Relaxed crystal structures

PdAg (P4/mmm), relaxed in r2SCAN+rVV10:
{"group": "P4/mmm", "cell": {"a": 2.802, "c": 4.005}, "sites": [["Pd", "1a", 0, 0, 0], ["Ag", "1d", 0.5, 0.5, 0.5]]}

PdAs2 (Pnnm), relaxed in r2SCAN+rVV10:
{"group": "Pnnm", "cell": {"a": 4.851, "b": 6.043, "c": 3.812}, "sites": [["Pd", "2a", 0, 0, 0], ["As", "4g", 0.1983, 0.3783, 0]]}

Pd2CuAg (R-3m), relaxed in r2SCAN+rVV10:
{"group": "R-3m", "cell": {"a": 2.76, "c": 26.285}, "sites": [["Cu", "3a", 0, 0, 0], ["Ag", "3b", 0, 0, 0.5], ["Pd", "6c", 0, 0, 0.2555]]}

Pd2CuAg (P4/mmm), relaxed in r2SCAN+rVV10:
{"group": "P4/mmm", "cell": {"a": 2.799, "c": 7.352}, "sites": [["Cu", "1a", 0, 0, 0], ["Ag", "1b", 0, 0, 0.5], ["Pd", "2h", 0.5, 0.5, 0.2261]]}

Pd2CuAg (P4/mmm), relaxed in r2SCAN+rVV10:
{"group": "P4/mmm", "cell": {"a": 2.816, "c": 14.534}, "sites": [["Pd", "1c", 0.5, 0.5, 0], ["Cu", "2g", 0, 0, 0.1133], ["Pd", "2h", 0.5, 0.5, 0.2259], ["Ag", "2g", 0, 0, 0.3634], ["Pd", "1d", 0.5, 0.5, 0.5]]}
